Relaxed point defects in Cd5O12Mg7 (P-3m1)

Each is one defect in a periodic cell, named by the atoms that it adds and removes. Nearby atoms may have rearranged, and its site needn't be the most stable one. Unless it was free, the lattice is the bulk crystal's, which may come from another functional.

One interstitial Mg atom (Cd45Mg64O108, charge +2), loosely relaxed in r2SCAN:
217
Lattice="9.308 0 0 4.654 8.061 0 0 0 31.2517" pbc="T T T"
Mg 1.543 0.907 1.048
O 6.203 1.788 1.431
O 4.652 4.484 1.431
O 7.757 4.484 1.428
O 3.116 1.796 1.508
O 9.284 1.805 1.503
O 10.86 4.476 1.458
O 6.207 7.162 1.521
O 9.311 7.163 1.462
O 12.412 7.166 1.456
Cd 6.203 3.58 2.938
Cd 4.665 0.887 2.958
Cd 7.749 0.888 2.957
Cd 3.103 3.59 2.957
Cd 9.304 3.591 2.957
Cd 4.643 6.262 2.959
Cd 7.768 6.257 2.96
Cd 10.86 6.266 2.969
Cd 1.557 0.882 3.507
O 4.64 2.675 4.387
O 7.761 2.678 4.385
O 3.1 5.368 4.391
O 6.203 5.379 4.386
O 9.31 5.367 4.394
O 10.86 8.055 4.39
O 10.853 2.772 4.486
O 7.839 8.002 4.497
O 13.887 8.014 4.491
Cd 6.202 1.78 5.881
Cd 4.648 4.472 5.881
Cd 7.756 4.473 5.881
Cd 10.857 4.503 5.931
Cd 9.337 7.139 5.935
Cd 12.38 7.142 5.929
Cd 3.145 1.81 5.977
Cd 9.257 1.811 5.973
Cd 6.202 7.104 5.977
O 1.546 0.887 7.359
O 4.664 0.883 7.389
O 7.737 0.884 7.387
O 3.101 3.588 7.387
O 6.2 3.574 7.354
O 9.297 3.588 7.388
O 4.639 6.249 7.388
O 7.761 6.248 7.389
O 10.856 6.26 7.404
Mg 6.203 0 8.557
Mg 4.66 2.686 8.55
Mg 7.744 2.686 8.55
Mg 10.856 2.687 8.554
Mg 3.105 5.365 8.557
Mg 6.202 5.356 8.551
Mg 9.3 5.364 8.557
Mg 7.76 8.051 8.553
Mg 13.953 8.052 8.553
O 3.1 1.785 9.695
O 6.203 1.791 9.704
O 9.306 1.785 9.695
O 4.655 4.47 9.704
O 7.751 4.47 9.704
O 10.857 4.472 9.705
O 6.203 7.161 9.695
O 9.305 7.16 9.705
O 12.409 7.161 9.705
Mg 1.55 0.891 10.913
Mg 4.651 0.892 10.917
Mg 7.756 0.892 10.916
Mg 3.101 3.577 10.917
Mg 6.204 3.578 10.918
Mg 9.306 3.577 10.916
Mg 4.653 6.266 10.916
Mg 7.754 6.266 10.917
Mg 10.858 6.266 10.916
O 1.55 2.682 12.071
O 4.652 2.683 12.073
O 7.756 2.683 12.073
O 3.102 5.37 12.072
O 6.204 5.372 12.073
O 9.307 5.371 12.072
O 4.654 8.058 12.071
O 7.754 8.058 12.071
O 10.858 8.058 12.073
Mg 3.102 1.789 13.273
Mg 6.205 1.788 13.273
Mg 9.308 1.789 13.273
Mg 4.653 4.477 13.273
Mg 7.757 4.477 13.273
Mg 10.859 4.476 13.273
Mg 6.205 7.164 13.273
Mg 9.307 7.163 13.273
Mg 12.41 7.163 13.273
O 1.551 0.895 14.443
O 4.654 0.894 14.442
O 7.757 0.894 14.443
O 3.102 3.582 14.443
O 6.206 3.582 14.442
O 9.309 3.582 14.443
O 4.654 6.269 14.443
O 7.757 6.269 14.443
O 10.859 6.268 14.443
Mg 0 0 15.63
Mg 3.103 0 15.63
Mg 6.206 0 15.63
Mg 1.552 2.687 15.63
Mg 4.655 2.687 15.629
Mg 7.758 2.687 15.63
Mg 3.103 5.374 15.63
Mg 6.206 5.374 15.63
Mg 9.309 5.374 15.63
O 3.104 1.792 16.813
O 6.206 1.792 16.813
O 9.309 1.792 16.813
O 4.655 4.479 16.813
O 7.758 4.479 16.813
O 10.86 4.479 16.814
O 6.206 7.166 16.813
O 9.309 7.166 16.814
O 12.411 7.166 16.814
Mg 1.553 0.897 17.987
Mg 4.656 0.897 17.986
Mg 7.758 0.897 17.987
Mg 3.104 3.584 17.986
Mg 6.207 3.584 17.986
Mg 9.31 3.584 17.986
Mg 4.656 6.272 17.987
Mg 7.758 6.272 17.986
Mg 10.861 6.271 17.988
O 0.002 0.003 19.183
O 3.105 0.003 19.183
O 6.208 0.003 19.185
O 1.554 2.69 19.184
O 4.656 2.69 19.183
O 7.759 2.69 19.183
O 3.105 5.377 19.185
O 6.208 5.377 19.183
O 9.311 5.377 19.185
Mg 3.106 1.796 20.343
Mg 6.208 1.797 20.343
Mg 9.311 1.796 20.343
Mg 4.658 4.482 20.343
Mg 7.759 4.482 20.343
Mg 10.863 4.481 20.344
Mg 6.208 7.169 20.343
Mg 9.31 7.17 20.344
Mg 12.414 7.17 20.345
O 1.555 0.901 21.554
O 4.656 0.901 21.554
O 7.762 0.901 21.554
O 3.106 3.586 21.554
O 6.209 3.588 21.552
O 9.313 3.586 21.554
O 4.659 6.276 21.554
O 7.76 6.276 21.554
O 10.863 6.275 21.559
Mg 0.007 0.007 22.706
Mg 3.105 0.008 22.706
Mg 6.21 0.01 22.705
Mg 1.556 2.69 22.706
Mg 4.659 2.693 22.707
Mg 7.761 2.693 22.706
Mg 3.111 5.378 22.705
Mg 6.21 5.379 22.706
Mg 9.309 5.378 22.706
O 3.105 1.797 23.878
O 6.213 1.796 23.866
O 9.319 1.797 23.878
O 4.658 4.489 23.866
O 7.767 4.488 23.866
O 10.867 4.48 23.873
O 6.212 7.179 23.878
O 9.309 7.178 23.873
O 12.423 7.177 23.873
Cd 1.556 0.902 25.342
Cd 4.657 0.904 25.331
Cd 7.762 0.902 25.331
Cd 3.107 3.588 25.33
Cd 6.209 3.589 25.315
Cd 9.314 3.587 25.331
Cd 4.659 6.278 25.33
Cd 7.76 6.279 25.33
Cd 10.865 6.278 25.314
O 6.207 0.007 26.81
O 4.648 2.688 26.798
O 7.765 2.689 26.799
O 3.106 5.379 26.808
O 6.207 5.388 26.8
O 9.31 5.38 26.806
O 0.019 0.015 26.869
O 3.089 0.015 26.872
O 1.554 2.673 26.873
Cd 6.203 1.83 28.224
Cd 4.684 4.466 28.223
Cd 7.726 4.467 28.222
Cd 10.859 4.523 28.218
Cd 9.342 7.15 28.222
Cd 12.379 7.151 28.22
Cd 3.105 1.795 28.257
Cd 9.306 1.797 28.254
Cd 6.207 7.169 28.256
O 4.68 0.928 29.677
O 7.725 0.935 29.673
O 3.144 3.596 29.673
O 9.261 3.602 29.672
O 4.67 6.229 29.676
O 7.745 6.23 29.679
O 6.201 3.586 29.789
O 10.863 6.274 29.841
O 1.549 0.9 30.276
Cd 10.854 3.012 31.032
Cd 8.029 7.903 31.048
Cd 13.681 7.903 31.035
Cd 6.205 0.034 31.247
Cd 4.648 2.687 31.225
Cd 7.756 2.689 31.222
Cd 3.13 5.362 31.247
Cd 6.205 5.385 31.226
Cd 9.281 5.363 31.246

One interstitial Mg atom (Cd45Mg64O108, charge +1, atomic moments summing to 0.7 μB), loosely relaxed in r2SCAN:
217
Lattice="9.308 0 0 4.654 8.061 0 0 0 31.2517" pbc="T T T"
Cd 6.204 0.034 -0.002
Cd 3.129 5.36 -0.002
Cd 9.282 5.362 -0.002
Mg 1.544 0.904 1.035
O 6.203 1.789 1.441
O 4.651 4.483 1.441
O 7.758 4.484 1.439
O 3.113 1.796 1.515
O 9.288 1.803 1.512
O 10.86 4.477 1.471
O 6.207 7.163 1.531
O 9.31 7.165 1.472
O 12.41 7.165 1.465
Cd 6.203 3.581 2.933
Cd 4.662 0.887 2.957
Cd 7.75 0.888 2.955
Cd 3.101 3.589 2.956
Cd 9.307 3.589 2.957
Cd 4.643 6.264 2.957
Cd 7.767 6.261 2.96
Cd 10.859 6.267 2.967
Cd 1.559 0.886 3.486
O 4.641 2.676 4.402
O 7.761 2.678 4.402
O 3.101 5.369 4.409
O 6.203 5.378 4.403
O 9.31 5.368 4.411
O 10.86 8.057 4.406
O 10.854 2.764 4.51
O 7.831 8.009 4.519
O 13.892 8.017 4.514
Cd 6.202 1.783 5.877
Cd 4.65 4.472 5.877
Cd 7.755 4.473 5.877
Cd 10.857 4.503 5.928
Cd 9.337 7.141 5.93
Cd 12.381 7.143 5.926
Cd 3.143 1.809 5.971
Cd 9.261 1.811 5.968
Cd 6.203 7.107 5.971
O 1.546 0.887 7.38
O 4.664 0.886 7.403
O 7.738 0.886 7.402
O 3.103 3.588 7.402
O 6.201 3.574 7.369
O 9.298 3.588 7.402
O 4.641 6.25 7.402
O 7.761 6.248 7.404
O 10.856 6.261 7.418
Mg 4.661 2.686 8.544
Mg 7.745 2.686 8.544
Mg 10.856 2.686 8.547
Mg 6.203 5.356 8.545
Mg 7.759 8.051 8.547
Mg 13.954 8.052 8.547
Mg 6.203 0.001 8.551
Mg 3.106 5.365 8.551
Mg 9.3 5.364 8.551
O 3.1 1.786 9.708
O 6.203 1.791 9.716
O 9.306 1.786 9.708
O 4.656 4.47 9.716
O 7.751 4.47 9.716
O 10.857 4.472 9.717
O 6.203 7.16 9.708
O 9.305 7.16 9.717
O 12.41 7.161 9.717
Mg 1.55 0.891 10.909
Mg 4.652 0.892 10.912
Mg 7.756 0.893 10.912
Mg 3.101 3.577 10.912
Mg 6.204 3.578 10.914
Mg 9.306 3.577 10.912
Mg 4.654 6.266 10.911
Mg 7.754 6.266 10.912
Mg 10.858 6.265 10.911
O 1.551 2.683 12.078
O 4.652 2.683 12.08
O 7.757 2.683 12.08
O 3.102 5.371 12.079
O 6.205 5.372 12.08
O 9.307 5.371 12.079
O 4.654 8.059 12.079
O 7.755 8.058 12.078
O 10.859 8.058 12.079
Mg 3.102 1.789 13.27
Mg 6.205 1.788 13.271
Mg 9.308 1.789 13.27
Mg 4.653 4.477 13.271
Mg 7.757 4.477 13.271
Mg 10.859 4.476 13.27
Mg 6.205 7.164 13.27
Mg 9.308 7.163 13.27
Mg 12.41 7.163 13.27
O 1.552 0.895 14.445
O 4.654 0.895 14.445
O 7.757 0.894 14.445
O 3.102 3.582 14.445
O 6.206 3.582 14.445
O 9.309 3.582 14.445
O 4.654 6.269 14.445
O 7.757 6.269 14.445
O 10.859 6.269 14.445
Mg 0.001 -0.001 15.629
Mg 3.104 0 15.629
Mg 6.206 0 15.629
Mg 1.552 2.687 15.629
Mg 4.654 2.687 15.629
Mg 7.758 2.687 15.629
Mg 3.103 5.374 15.629
Mg 6.206 5.374 15.629
Mg 9.309 5.374 15.63
O 3.104 1.792 16.811
O 6.207 1.792 16.811
O 9.309 1.792 16.811
O 4.655 4.479 16.811
O 7.758 4.479 16.811
O 10.861 4.479 16.812
O 6.207 7.166 16.811
O 9.309 7.166 16.812
O 12.411 7.166 16.812
Mg 1.553 0.897 17.988
Mg 4.656 0.897 17.988
Mg 7.758 0.897 17.988
Mg 3.104 3.584 17.988
Mg 6.207 3.584 17.988
Mg 9.31 3.584 17.988
Mg 4.656 6.271 17.988
Mg 7.759 6.271 17.988
Mg 10.861 6.271 17.989
O 0.002 0.002 19.177
O 3.105 0.003 19.177
O 6.207 0.002 19.178
O 1.554 2.689 19.177
O 4.656 2.689 19.176
O 7.759 2.69 19.176
O 3.105 5.377 19.178
O 6.208 5.377 19.177
O 9.311 5.377 19.178
Mg 3.106 1.795 20.347
Mg 6.208 1.796 20.347
Mg 9.311 1.795 20.347
Mg 4.658 4.481 20.347
Mg 7.759 4.482 20.348
Mg 10.863 4.481 20.348
Mg 6.208 7.169 20.348
Mg 9.31 7.17 20.348
Mg 12.414 7.169 20.349
O 1.555 0.901 21.543
O 4.656 0.901 21.543
O 7.762 0.901 21.543
O 3.106 3.586 21.543
O 6.209 3.588 21.541
O 9.312 3.586 21.543
O 4.659 6.275 21.543
O 7.759 6.276 21.543
O 10.863 6.274 21.547
Mg 0.006 0.007 22.712
Mg 3.105 0.007 22.712
Mg 6.209 0.01 22.711
Mg 1.556 2.69 22.712
Mg 4.659 2.693 22.713
Mg 7.761 2.693 22.712
Mg 3.11 5.378 22.711
Mg 6.21 5.379 22.712
Mg 9.309 5.378 22.712
O 3.105 1.797 23.864
O 6.212 1.796 23.853
O 9.318 1.797 23.864
O 4.658 4.488 23.853
O 7.765 4.488 23.854
O 10.866 4.48 23.859
O 6.212 7.177 23.864
O 9.309 7.177 23.858
O 12.422 7.176 23.858
Cd 1.555 0.902 25.345
Cd 4.655 0.901 25.335
Cd 7.763 0.901 25.336
Cd 3.105 3.587 25.335
Cd 6.208 3.589 25.321
Cd 9.315 3.587 25.336
Cd 4.658 6.279 25.335
Cd 7.76 6.28 25.336
Cd 10.864 6.277 25.318
O 0.016 0.014 26.848
O 6.206 0.006 26.793
O 4.648 2.688 26.783
O 7.765 2.689 26.786
O 3.105 5.379 26.791
O 6.207 5.388 26.786
O 9.31 5.38 26.789
O 3.09 0.014 26.852
O 1.554 2.675 26.852
Cd 6.203 1.832 28.226
Cd 4.685 4.464 28.225
Cd 7.725 4.466 28.226
Cd 10.859 4.524 28.22
Cd 9.343 7.148 28.224
Cd 12.377 7.15 28.222
Cd 3.097 1.792 28.259
Cd 9.313 1.793 28.256
Cd 6.206 7.176 28.257
O 4.681 0.93 29.662
O 7.724 0.936 29.659
O 3.145 3.596 29.659
O 9.261 3.601 29.659
O 4.67 6.227 29.662
O 7.744 6.229 29.666
O 6.202 3.586 29.79
O 10.862 6.274 29.834
O 1.549 0.899 30.266
Cd 10.856 3.019 31.028
Cd 8.038 7.9 31.039
Cd 13.674 7.9 31.028
Cd 4.646 2.686 31.228
Cd 7.76 2.688 31.225
Cd 6.204 5.387 31.23

One interstitial Cd atom (Cd46Mg63O108, charge +2), loosely relaxed in r2SCAN:
217
Lattice="9.308 0 0 4.654 8.061 0 0 0 31.2517" pbc="T T T"
Cd 9.271 5.352 0.007
O 12.608 7.28 1.342
Cd 0.775 0.451 1.449
O 6.13 1.783 1.425
O 4.611 4.418 1.425
O 9.082 2.166 1.466
O 7.751 4.477 1.46
O 10.895 4.53 1.492
O 6.414 6.786 1.458
O 9.373 7.169 1.492
O 2.898 1.671 1.575
Cd 4.699 0.882 2.946
Cd 3.115 3.626 2.945
Cd 6.235 3.598 2.915
Cd 7.707 0.979 2.979
Cd 9.339 3.69 3.032
Cd 4.702 6.186 2.975
Cd 7.861 6.241 3.028
Cd 10.94 6.316 2.951
Cd 1.876 1.083 3.601
O 0.08 0.044 4.284
O 6.285 0.023 4.416
O 4.633 2.673 4.363
O 7.778 2.722 4.435
O 3.162 5.431 4.414
O 6.246 5.373 4.434
O 9.392 5.423 4.458
O 10.873 2.894 4.587
O 7.942 7.964 4.584
Cd 6.237 1.827 5.899
Cd 4.701 4.486 5.898
Cd 7.82 4.514 5.925
Cd 12.497 7.214 5.893
Cd 9.316 1.852 5.965
Cd 10.927 4.581 5.994
Cd 6.262 7.14 5.965
Cd 9.431 7.172 5.994
Cd 3.211 1.854 6.051
O 1.594 0.918 7.362
O 4.728 0.925 7.424
O 7.802 0.915 7.376
O 3.166 3.631 7.424
O 6.246 3.605 7.374
O 9.351 3.621 7.417
O 4.694 6.298 7.375
O 7.812 6.285 7.416
O 10.937 6.313 7.436
Mg 0.044 0.025 8.566
Mg 3.154 0.015 8.577
Mg 6.266 0.033 8.578
Mg 1.59 2.724 8.577
Mg 4.717 2.723 8.584
Mg 7.8 2.721 8.565
Mg 3.162 5.409 8.578
Mg 6.256 5.394 8.564
Mg 9.348 5.397 8.588
O 3.144 1.815 9.705
O 6.258 1.821 9.714
O 9.353 1.814 9.705
O 4.706 4.51 9.715
O 7.795 4.5 9.721
O 10.904 4.505 9.721
O 6.247 7.192 9.705
O 9.354 7.19 9.721
O 12.463 7.195 9.717
Mg 1.589 0.918 10.928
Mg 4.693 0.916 10.931
Mg 7.799 0.92 10.932
Mg 3.139 3.607 10.932
Mg 6.248 3.608 10.936
Mg 9.345 3.604 10.934
Mg 4.696 6.295 10.932
Mg 7.794 6.291 10.935
Mg 10.898 6.292 10.934
O 0.036 0.021 12.079
O 3.136 0.021 12.077
O 6.24 0.021 12.079
O 1.585 2.707 12.077
O 4.687 2.707 12.075
O 7.793 2.706 12.081
O 3.138 5.395 12.079
O 6.24 5.397 12.081
O 9.341 5.394 12.082
Mg 3.129 1.808 13.283
Mg 6.233 1.808 13.283
Mg 9.337 1.807 13.285
Mg 4.681 4.496 13.283
Mg 7.785 4.495 13.286
Mg 10.887 4.496 13.284
Mg 6.233 7.184 13.285
Mg 9.336 7.182 13.284
Mg 12.438 7.182 13.284
O 1.574 0.91 14.446
O 4.676 0.91 14.443
O 7.779 0.91 14.445
O 3.125 3.597 14.444
O 6.227 3.596 14.444
O 9.331 3.597 14.445
O 4.676 6.284 14.445
O 7.779 6.284 14.446
O 10.882 6.284 14.445
Mg 0.016 0.01 15.636
Mg 3.119 0.011 15.636
Mg 6.221 0.01 15.636
Mg 1.567 2.698 15.636
Mg 4.67 2.697 15.635
Mg 7.773 2.697 15.636
Mg 3.118 5.385 15.636
Mg 6.221 5.385 15.636
Mg 9.324 5.385 15.637
O 3.112 1.798 16.811
O 6.215 1.798 16.811
O 9.317 1.798 16.812
O 4.663 4.485 16.811
O 7.766 4.485 16.812
O 10.869 4.486 16.812
O 6.215 7.173 16.811
O 9.318 7.172 16.812
O 12.42 7.172 16.812
Mg 1.555 0.899 17.987
Mg 4.658 0.9 17.987
Mg 7.76 0.899 17.987
Mg 3.106 3.586 17.987
Mg 6.208 3.586 17.986
Mg 9.312 3.586 17.987
Mg 4.657 6.273 17.987
Mg 7.76 6.273 17.987
Mg 10.863 6.273 17.988
O 3.099 0 19.176
O 6.202 0 19.177
O 9.304 -0.001 19.176
O 4.651 2.687 19.176
O 7.753 2.686 19.176
O 10.856 2.686 19.176
O 6.201 5.373 19.176
O 9.305 5.374 19.178
O 12.408 5.374 19.177
Mg 3.093 1.787 20.338
Mg 6.197 1.788 20.339
Mg 9.298 1.787 20.338
Mg 4.646 4.475 20.339
Mg 7.746 4.473 20.338
Mg 10.851 4.474 20.339
Mg 6.195 7.161 20.338
Mg 9.299 7.162 20.339
Mg 12.402 7.162 20.34
O 1.532 0.886 21.542
O 4.637 0.887 21.541
O 7.743 0.887 21.544
O 3.086 3.574 21.541
O 6.19 3.575 21.541
O 9.291 3.572 21.541
O 4.639 6.264 21.544
O 7.737 6.262 21.541
O 10.844 6.262 21.545
Mg 4.632 2.675 22.693
Mg 7.736 2.676 22.699
Mg 10.834 2.672 22.696
Mg 6.185 5.364 22.699
Mg 9.281 5.359 22.694
Mg 12.391 5.363 22.696
Mg 7.73 8.048 22.696
Mg 10.839 8.051 22.696
Mg 13.942 8.051 22.701
O 3.068 1.773 23.847
O 6.179 1.775 23.848
O 4.625 4.465 23.848
O 10.825 4.46 23.849
O 9.275 7.147 23.849
O 9.288 1.778 23.87
O 7.736 4.468 23.855
O 6.182 7.156 23.869
O 12.388 7.154 23.865
Cd 1.515 0.875 25.335
Cd 4.598 0.863 25.294
Cd 7.72 0.879 25.313
Cd 3.047 3.55 25.294
Cd 6.162 3.557 25.295
Cd 9.269 3.569 25.331
Cd 4.62 6.246 25.313
Cd 7.726 6.242 25.331
Cd 10.803 6.237 25.299
O 4.557 2.628 26.757
O 7.695 2.668 26.779
O 10.814 2.656 26.838
O 6.159 5.327 26.778
O 9.267 5.349 26.843
O 12.342 5.315 26.765
O 7.708 8.036 26.836
O 10.776 8.029 26.766
O 13.917 8.034 26.858
Cd 12.291 7.093 28.102
Cd 6.075 1.78 28.159
Cd 9.245 1.814 28.207
Cd 4.581 4.366 28.157
Cd 7.69 4.438 28.241
Cd 6.195 7.096 28.205
Cd 3.01 1.736 28.277
Cd 10.812 4.462 28.271
Cd 9.271 7.129 28.271
O 7.558 0.992 29.581
O 4.639 6.042 29.578
O 6.116 3.527 29.701
O 9.261 3.58 29.743
O 7.731 6.228 29.741
O 4.569 0.869 29.757
O 3.04 3.519 29.756
O 10.881 6.28 29.805
O 1.455 0.84 29.905
Cd 13.613 7.85 30.548
Cd 7.642 2.708 31.142
Cd 6.169 5.26 31.141
Cd 6.152 0.01 31.227
Cd 4.57 2.637 31.215
Cd 10.807 2.768 31.195
Cd 3.086 5.319 31.226
Cd 7.8 7.972 31.195

One interstitial Cd atom (Cd46Mg63O108, charge +1, atomic moments summing to 0.8 μB), loosely relaxed in r2SCAN:
217
Lattice="9.308 0 0 4.654 8.061 0 0 0 31.2517" pbc="T T T"
Cd 9.271 5.352 0.01
Cd 0.771 0.444 1.424
O 6.135 1.783 1.432
O 4.613 4.419 1.431
O 12.605 7.278 1.356
O 9.083 2.173 1.474
O 7.756 4.478 1.463
O 10.899 4.532 1.495
O 6.42 6.778 1.469
O 9.375 7.172 1.495
O 2.902 1.673 1.574
Cd 4.697 0.886 2.946
Cd 3.118 3.624 2.946
Cd 6.241 3.603 2.912
Cd 10.948 6.321 2.948
Cd 7.715 0.98 2.982
Cd 9.344 3.691 3.034
Cd 4.707 6.191 2.98
Cd 7.866 6.247 3.031
Cd 1.867 1.08 3.582
O 0.08 0.045 4.32
O 6.284 0.025 4.431
O 4.639 2.677 4.382
O 3.164 5.429 4.431
O 7.781 2.724 4.452
O 6.249 5.375 4.452
O 9.395 5.425 4.472
O 10.879 2.884 4.61
O 7.934 7.978 4.608
Cd 6.237 1.829 5.899
Cd 4.702 4.485 5.899
Cd 7.821 4.515 5.925
Cd 12.497 7.215 5.895
Cd 9.316 1.848 5.966
Cd 3.209 1.852 6.049
Cd 10.929 4.583 5.995
Cd 6.259 7.142 5.966
Cd 9.433 7.174 5.994
O 1.593 0.919 7.39
O 4.726 0.926 7.445
O 7.801 0.915 7.398
O 3.165 3.629 7.445
O 6.246 3.605 7.397
O 9.35 3.621 7.436
O 4.694 6.297 7.398
O 7.811 6.285 7.436
O 10.934 6.312 7.456
Mg 0.044 0.025 8.564
Mg 3.152 0.015 8.575
Mg 6.265 0.034 8.576
Mg 1.59 2.723 8.575
Mg 4.716 2.723 8.582
Mg 7.799 2.72 8.562
Mg 3.162 5.409 8.576
Mg 6.255 5.393 8.562
Mg 9.347 5.397 8.585
O 3.143 1.814 9.725
O 6.257 1.82 9.733
O 9.351 1.814 9.724
O 4.704 4.509 9.733
O 7.794 4.5 9.738
O 10.902 4.504 9.738
O 6.246 7.191 9.724
O 9.352 7.19 9.738
O 12.462 7.195 9.735
Mg 1.588 0.917 10.926
Mg 4.691 0.915 10.929
Mg 7.798 0.919 10.929
Mg 3.138 3.606 10.929
Mg 6.248 3.607 10.933
Mg 9.344 3.603 10.931
Mg 4.695 6.294 10.929
Mg 7.792 6.291 10.931
Mg 10.897 6.292 10.93
O 0.035 0.021 12.091
O 3.134 0.02 12.09
O 6.239 0.02 12.091
O 1.584 2.705 12.09
O 4.686 2.706 12.088
O 7.792 2.706 12.094
O 3.136 5.394 12.092
O 6.239 5.396 12.094
O 9.34 5.393 12.093
Mg 3.129 1.807 13.28
Mg 6.232 1.807 13.281
Mg 9.336 1.807 13.282
Mg 4.68 4.495 13.281
Mg 7.785 4.495 13.283
Mg 10.886 4.495 13.282
Mg 6.232 7.183 13.282
Mg 9.335 7.181 13.282
Mg 12.438 7.182 13.281
O 4.676 0.909 14.449
O 3.124 3.596 14.449
O 6.227 3.596 14.45
O 1.574 0.909 14.451
O 7.778 0.909 14.45
O 9.33 3.596 14.451
O 4.676 6.283 14.45
O 7.778 6.283 14.451
O 10.881 6.283 14.45
Mg 0.015 0.01 15.635
Mg 3.119 0.01 15.635
Mg 6.221 0.01 15.635
Mg 1.567 2.697 15.635
Mg 4.669 2.697 15.634
Mg 7.773 2.697 15.635
Mg 3.118 5.384 15.635
Mg 6.221 5.384 15.635
Mg 9.324 5.384 15.635
O 3.112 1.798 16.809
O 6.214 1.798 16.809
O 9.317 1.797 16.809
O 4.663 4.484 16.809
O 7.766 4.485 16.809
O 10.869 4.485 16.81
O 6.215 7.172 16.809
O 9.318 7.172 16.81
O 12.42 7.171 16.809
Mg 1.555 0.898 17.988
Mg 4.657 0.899 17.988
Mg 7.76 0.898 17.988
Mg 3.106 3.585 17.988
Mg 6.208 3.585 17.987
Mg 9.311 3.585 17.988
Mg 4.657 6.272 17.988
Mg 7.76 6.273 17.988
Mg 10.863 6.273 17.989
O 6.202 -0.001 19.168
O 4.651 2.686 19.167
O 7.753 2.686 19.167
O 10.856 2.686 19.167
O 6.202 5.373 19.167
O 9.305 5.373 19.169
O 12.408 5.373 19.168
O 7.753 8.06 19.167
O 13.958 8.06 19.167
Mg 3.093 1.787 20.339
Mg 6.196 1.788 20.34
Mg 9.298 1.786 20.34
Mg 4.645 4.474 20.34
Mg 7.746 4.473 20.34
Mg 10.851 4.473 20.34
Mg 6.194 7.16 20.34
Mg 9.298 7.162 20.34
Mg 12.402 7.161 20.341
O 1.533 0.886 21.526
O 4.637 0.887 21.525
O 7.743 0.887 21.529
O 3.086 3.574 21.525
O 6.19 3.575 21.526
O 9.291 3.572 21.526
O 4.639 6.263 21.529
O 7.738 6.262 21.526
O 10.845 6.262 21.529
Mg 4.632 2.675 22.694
Mg 7.736 2.676 22.701
Mg 10.833 2.671 22.696
Mg 6.185 5.363 22.701
Mg 9.281 5.359 22.695
Mg 12.39 5.362 22.697
Mg 7.729 8.047 22.696
Mg 10.838 8.05 22.696
Mg 13.942 8.051 22.702
O 3.069 1.773 23.828
O 6.179 1.775 23.83
O 4.625 4.465 23.83
O 7.737 4.468 23.836
O 10.825 4.46 23.83
O 9.274 7.147 23.83
O 12.387 7.153 23.844
O 9.287 1.778 23.851
O 6.182 7.156 23.85
Cd 1.514 0.875 25.335
Cd 4.596 0.863 25.294
Cd 7.719 0.879 25.313
Cd 3.045 3.549 25.294
Cd 6.161 3.557 25.294
Cd 9.269 3.569 25.333
Cd 4.62 6.247 25.312
Cd 7.725 6.242 25.332
Cd 10.802 6.236 25.298
O 4.558 2.63 26.74
O 12.343 5.317 26.745
O 10.778 8.03 26.746
O 7.695 2.67 26.762
O 10.815 2.658 26.819
O 6.16 5.328 26.762
O 9.267 5.35 26.826
O 7.71 8.036 26.818
O 13.919 8.036 26.832
Cd 12.292 7.095 28.1
Cd 6.069 1.781 28.159
Cd 9.248 1.814 28.206
Cd 4.578 4.362 28.158
Cd 7.69 4.439 28.245
Cd 6.196 7.099 28.205
Cd 3.007 1.734 28.28
Cd 10.812 4.465 28.273
Cd 9.273 7.129 28.273
O 7.559 0.993 29.558
O 4.639 6.045 29.556
O 4.571 0.868 29.746
O 3.039 3.521 29.746
O 6.117 3.529 29.697
O 9.262 3.579 29.73
O 7.73 6.23 29.729
O 10.881 6.281 29.794
O 1.457 0.841 29.887
Cd 13.606 7.851 30.55
Cd 7.647 2.705 31.146
Cd 6.167 5.266 31.144
Cd 6.157 0.011 31.23
Cd 4.568 2.635 31.221
Cd 10.805 2.768 31.196
Cd 3.089 5.324 31.23
Cd 7.801 7.97 31.196
